Relaxed structures from a DFT study of one Hf atom on free-standing monolayer 1H-MoS2 with O in place of one S of the upper face

They can include metastable forms and reference structures, such as a clean host or a free molecule. Learned potentials proposed many of the starting structures, and made any amorphous part.

A slab (HfMo27OS53, net moment 2 μB), relaxed in r2SCAN+rVV10:
82
Lattice="14.2758 8.2421 0 -14.2758 8.2421 0 0 0 17" pbc="T T F"
S -1.604 2.812 6.516
S 1.577 2.812 6.516
S -3.202 5.513 6.545
S -0.013 5.525 6.536
S 3.175 5.513 6.545
S -11.094 8.196 6.548
S 11.067 8.196 6.548
S -1.605 8.264 6.55
S 1.578 8.264 6.55
S 4.747 2.751 6.559
S -6.369 5.503 6.559
S 6.342 5.503 6.558
S 9.518 5.499 6.583
S -7.952 8.247 6.566
S 7.925 8.247 6.566
S -4.784 8.257 6.555
S 4.757 8.257 6.555
S -6.358 10.997 6.565
S -3.184 11.01 6.573
S -0.013 11.012 6.579
S 3.158 11.01 6.574
S 6.332 10.997 6.565
S 9.502 10.993 6.559
S 4.73 13.741 6.583
S -1.532 13.783 6.687
S 1.505 13.783 6.687
S -0.013 16.432 6.664
Mo -1.644 0.983 8.036
Mo 1.617 0.983 8.036
Mo -6.357 3.671 8.117
Mo -3.199 3.688 8.105
Mo -0.013 3.695 8.082
Mo 3.172 3.688 8.105
Mo 6.33 3.671 8.116
Mo -7.946 6.416 8.125
Mo -4.78 6.425 8.11
Mo -1.606 6.427 8.098
Mo 1.579 6.428 8.098
Mo 4.754 6.425 8.11
Mo 7.919 6.416 8.125
Mo -9.539 9.162 8.119
Mo -6.367 9.165 8.12
Mo -3.195 9.163 8.114
Mo -0.013 9.164 8.114
Mo 3.168 9.163 8.114
Mo 6.34 9.165 8.12
Mo 9.513 9.162 8.119
Mo -4.78 11.908 8.131
Mo 4.754 11.908 8.131
Mo 11.081 6.406 8.165
Mo -1.607 11.888 8.156
Mo 1.58 11.888 8.156
Mo 3.168 14.648 8.165
Mo -0.013 14.689 8.369
S -0.013 5.517 9.643
S -4.774 2.758 9.667
S -1.607 2.793 9.684
S 1.58 2.793 9.684
S 4.747 2.758 9.667
S -9.507 5.492 9.699
S -6.354 5.504 9.674
S -3.192 5.519 9.659
S 3.166 5.519 9.659
S 6.328 5.504 9.674
S 9.48 5.492 9.699
S -4.78 8.249 9.671
S -1.604 8.245 9.664
S 1.577 8.245 9.664
S 4.753 8.249 9.671
S -11.174 8.267 9.675
S -7.955 8.25 9.679
S 7.929 8.25 9.679
S 11.148 8.267 9.675
S -6.371 10.992 9.679
S -3.209 10.97 9.69
S -0.013 10.966 9.701
S 3.182 10.97 9.69
S 6.344 10.993 9.68
S -1.681 13.657 9.741
S 1.654 13.657 9.741
Hf -0.013 0.811 10.236
O -0.013 15.5 10.484

A slab (HfMo27OS53, net moment 2 μB), relaxed in r2SCAN+rVV10:
82
Lattice="14.2758 8.2421 0 -14.2758 8.2421 0 0 0 17" pbc="T T F"
S 0.56 15.973 6.529
Hf -0.992 1.265 6.722
S -1.745 3.502 6.659
S 1.494 2.695 7.018
S -10.972 8.17 7.136
S 3.154 5.51 7.2
S -0.008 5.651 7.195
S -9.511 10.973 7.191
S 9.447 11.001 7.239
S 1.661 13.549 7.219
S -1.602 13.676 7.229
S -6.367 5.514 7.294
S 6.345 5.497 7.254
S 9.518 5.494 7.281
S -3.285 5.663 7.269
S -7.909 8.229 7.271
S 4.745 8.232 7.278
S 7.925 8.241 7.279
S -4.786 8.287 7.312
S -1.618 8.302 7.29
S 1.577 8.273 7.285
S 3.185 10.943 7.298
S -6.354 10.989 7.277
S -3.191 10.99 7.301
S -0.006 10.96 7.298
S 6.325 10.969 7.288
S 4.796 13.68 7.256
S 11.224 8.318 7.416
Mo -12.71 8.998 8.503
Mo -0.102 3.721 8.585
Mo 0.07 14.606 8.642
Mo 3.107 3.618 8.67
Mo -3.23 3.738 8.701
Mo 6.309 3.659 8.796
Mo -7.954 6.406 8.841
Mo 1.576 6.412 8.791
Mo 4.735 6.381 8.799
Mo 7.927 6.408 8.83
Mo -1.616 6.46 8.808
Mo -9.537 9.147 8.769
Mo 6.332 9.134 8.839
Mo 9.487 9.193 8.832
Mo -4.782 11.914 8.844
Mo -1.584 11.903 8.839
Mo 7.908 11.911 8.831
Mo -3.155 14.624 8.836
Mo 3.185 14.609 8.755
Mo -4.813 6.465 8.871
Mo 3.171 9.133 8.856
Mo -6.375 9.178 8.855
Mo -3.195 9.182 8.873
Mo -0.016 9.154 8.861
Mo 1.599 11.847 8.855
Mo 4.754 11.881 8.851
Mo 12.808 9.04 9.135
O 0.147 16.357 9.71
S 1.454 2.618 10.086
S -1.588 2.838 10.245
S -11.216 8.24 10.249
S 4.651 2.746 10.293
S -4.736 2.789 10.344
S -0.021 5.434 10.287
S 3.126 5.392 10.302
S -1.494 13.793 10.328
S 1.563 13.76 10.317
S -6.385 5.493 10.412
S -3.197 5.494 10.351
S 6.314 5.477 10.364
S 9.517 5.497 10.393
S -1.604 8.239 10.417
S 1.576 8.2 10.398
S 4.751 8.187 10.391
S 7.926 8.24 10.392
S -7.996 8.256 10.382
S -4.797 8.281 10.436
S -6.399 11.016 10.392
S -3.184 11.025 10.413
S -0.013 10.983 10.417
S 3.18 10.96 10.424
S 6.343 10.969 10.4
S 4.722 13.737 10.381
S 11.02 8.183 10.471

A slab (HfMo27OS53, net moment 2 μB), relaxed in r2SCAN+rVV10:
82
Lattice="14.2758 8.2421 0 -14.2758 8.2421 0 0 0 17" pbc="T T F"
S -13.939 8.051 6.691
S 1.646 2.717 7.006
S -9.416 5.44 7.036
S -3.147 5.774 6.97
S 7.704 8.086 6.969
S -10.926 8.184 6.969
S -7.852 8.223 7.048
S -9.49 10.946 7.04
S 3.231 10.935 7.048
S 0.053 10.991 7.04
S 1.728 13.617 6.968
S -1.527 13.705 7.005
S -4.757 2.751 7.084
S -1.598 2.851 7.056
S 6.288 5.414 7.055
S -6.291 5.495 7.085
S 0.017 5.525 7.058
S 3.162 5.461 7.056
S 1.592 8.236 7.056
S 4.698 8.186 7.067
S 11.009 8.206 7.056
S -4.738 8.326 7.068
S -1.543 8.335 7.056
S 6.373 10.948 7.084
S -6.334 10.991 7.055
S -3.146 11.018 7.055
S -4.773 13.711 7.057
Hf -1.04 0.604 8.47
Mo -12.519 9.052 8.483
Mo 0.18 14.562 8.482
Mo -3.167 1.832 8.636
Mo 3.19 3.608 8.593
Mo -6.352 3.67 8.645
Mo 0.087 3.666 8.582
Mo -3.143 4.195 8.643
Mo 7.841 6.328 8.623
Mo -11.012 6.361 8.552
Mo -7.874 6.403 8.617
Mo 1.593 6.41 8.615
Mo 4.726 6.353 8.626
Mo -4.732 6.524 8.64
Mo -1.557 6.535 8.625
Mo 9.074 8.873 8.641
Mo -9.445 9.111 8.593
Mo 3.16 9.127 8.626
Mo 6.262 9.082 8.638
Mo -6.321 9.188 8.626
Mo -3.136 9.22 8.626
Mo 0.041 9.195 8.617
Mo -7.94 11.855 8.617
Mo -4.752 11.904 8.614
Mo -1.528 11.922 8.592
Mo 1.665 11.87 8.593
Mo 4.795 11.864 8.616
Mo -3.129 14.58 8.581
O -13.928 8.045 9.644
S 1.612 2.622 10.103
S -1.559 2.828 10.142
S -11.036 8.178 10.124
S 11.05 8.182 10.14
S 1.677 13.715 10.123
S -1.462 13.781 10.102
S -4.754 2.749 10.211
S 3.149 5.431 10.17
S 6.288 5.404 10.191
S -9.473 5.471 10.154
S -6.313 5.51 10.186
S 0.027 5.49 10.156
S -7.889 8.229 10.18
S 1.585 8.232 10.186
S 4.686 8.181 10.197
S -4.739 8.34 10.198
S -1.533 8.341 10.192
S -9.517 10.93 10.163
S -6.334 11 10.186
S -3.126 11.046 10.17
S 0.054 11.024 10.162
S 3.207 10.963 10.179
S 6.349 10.959 10.185
S -4.738 13.721 10.154
S -3.135 5.78 10.309
S 7.705 8.072 10.306
